Relaxed surfaces of In2BiP (I-42d)

Miller indices refer to the conventional cell with roughly a = 6.4 Å, c = 12.6 Å. A slab's termination, or an adsorbate's site, needn't be the most stable one. Unless it was free, the lattice is the bulk crystal's, which may come from another functional.

A (110) slab (6 Bi, 12 In and 6 P atoms), relaxed in r2SCAN+rVV10:
24
Lattice="7.6511 0 0 -2.4371 7.2525 0 0 0 26.0057" pbc="T T F"
Bi 2.722 3.493 7.006
P 0.013 0.004 7.268
In 3.017 6.217 7.881
In 0.221 2.419 8.028
In -1.319 6.25 9.342
P 6.345 3.691 9.63
In 3.836 3.008 9.663
Bi 3.718 0.114 9.819
In 0.045 2.933 11.727
Bi 7.592 0.027 11.829
P 2.517 3.694 11.788
In 2.48 6.242 12.208
In 3.699 2.615 13.798
P 3.736 0.068 14.217
Bi 6.374 3.653 14.176
In -1.173 6.559 14.278
Bi 2.499 3.74 16.187
In 2.617 6.634 16.343
P 7.564 0.065 16.376
In -0.1 2.624 16.664
In -0.998 6.045 17.978
In 4.236 2.591 18.125
P -1.206 3.631 18.738
Bi 1.503 7.119 19

A (102) slab (10 Bi, 20 In and 10 P atoms), relaxed in r2SCAN+rVV10:
40
Lattice="6.316 0 0 0 17.7183 0 0 0 23.6952" pbc="T T F"
Bi 0.024 13.183 6.94
Bi 0.138 17.689 6.984
P 0.023 8.862 7.33
P 0.154 4.504 7.384
In 5.138 2.412 7.8
In 5.283 6.648 7.936
In 4.879 15.483 7.928
In 5.006 10.878 8.051
In 1.646 13.216 9.381
In 1.414 9.027 9.479
Bi 2.987 2.158 9.648
Bi 3.002 6.635 9.645
P 3.012 11.035 9.63
P 3.008 15.415 9.638
In 1.399 17.447 9.62
In 1.184 4.411 9.734
Bi 6.244 13.184 11.73
In 4.611 15.572 11.675
P 6.192 17.632 11.732
In 4.873 2.141 11.848
In 4.334 11.001 11.848
P 6.192 4.37 11.964
In 4.611 6.429 12.02
Bi 6.244 8.817 11.965
Bi 2.987 2.125 14.047
In 1.184 17.59 13.961
In 1.399 4.554 14.075
P 3.008 6.586 14.057
P 3.012 10.966 14.065
Bi 3.002 15.366 14.05
In 1.414 12.975 14.217
In 1.646 8.786 14.314
In 5.006 11.123 15.645
In 4.879 6.518 15.767
In 5.283 15.353 15.759
In 5.138 1.871 15.896
P 0.154 17.497 16.311
P 0.023 13.14 16.365
Bi 0.138 4.312 16.711
Bi 0.024 8.818 16.756

A (101) slab (12 Bi, 24 In and 12 P atoms), relaxed in r2SCAN+rVV10 with the first 26 atoms held:
48
Lattice="6.316 0 0 0 13.9378 0 0 0 31.3509" pbc="T T F"
P 0 1.338 11.453
P 3.158 8.307 11.453
In 1.579 6.329 11.917
In 4.737 13.298 11.917
Bi 3.158 4.107 12.86
Bi 0 11.076 12.86
In 1.31 2.007 13.564
In 4.468 8.976 13.564
Bi 0 6.876 14.268
Bi 3.158 13.845 14.268
In 4.737 4.654 15.211
In 1.579 11.623 15.211
P 0 2.676 15.675
P 3.158 9.645 15.675
In 5.006 0.576 16.379
In 1.848 7.545 16.379
P 3.158 5.445 17.083
P 0 12.413 17.083
In 1.579 3.466 17.547
In 4.737 10.435 17.547
Bi 3.158 1.245 18.491
Bi 0 8.213 18.491
In 4.468 6.113 19.194
In 1.31 13.082 19.194
Bi 0 4.013 19.898
Bi 3.158 10.982 19.898
Bi 5.823 0.578 7.29
In 0.597 4.04 7.719
Bi 3.637 2.508 8.26
Bi 0.179 9.628 8.26
In 4.965 12.076 8.539
In 1.584 0.679 9.477
In 5.124 7.732 9.931
P 0.039 5.501 10.02
P 3.027 12.513 10.105
In 4.942 3.395 10.719
In 1.745 10.338 10.66
In 4.68 1.849 20.874
In 1.597 8.726 20.865
P 6.203 13.781 21.263
P 3.295 6.802 21.424
In 2.247 4.483 21.649
In 4.994 11.647 22.042
In 1.946 0.316 22.706
P 3.256 2.5 22.909
P 0.569 10.027 22.878
In 4.488 8.577 23.556
Bi 2.511 11.637 23.96

A (001) slab (6 Bi, 12 In and 6 P atoms), relaxed in r2SCAN+rVV10:
24
Lattice="6.316 0 0 0 6.316 0 0 0 33.0969" pbc="T T F"
Bi 0.316 2.879 8.504
In 4.548 4.712 8.512
P 2.978 0.22 8.826
In 4.742 1.432 10.327
In 1.53 4.959 10.313
P 6.287 0.004 11.856
Bi 3.136 3.186 11.952
In 1.313 1.518 13.439
In 5.006 4.776 13.457
P 0.007 3.149 14.964
Bi 3.161 6.315 15.041
In 4.737 1.887 16.548
In 1.579 4.43 16.548
P 3.151 3.149 18.132
Bi 6.313 6.315 18.056
In 4.468 4.776 19.64
In 1.845 1.518 19.658
Bi 0.022 3.186 21.145
P 3.187 0.004 21.241
In 4.732 1.432 22.77
In 1.628 4.959 22.784
P 0.18 0.22 24.27
Bi 2.842 2.879 24.593
In 4.926 4.712 24.585
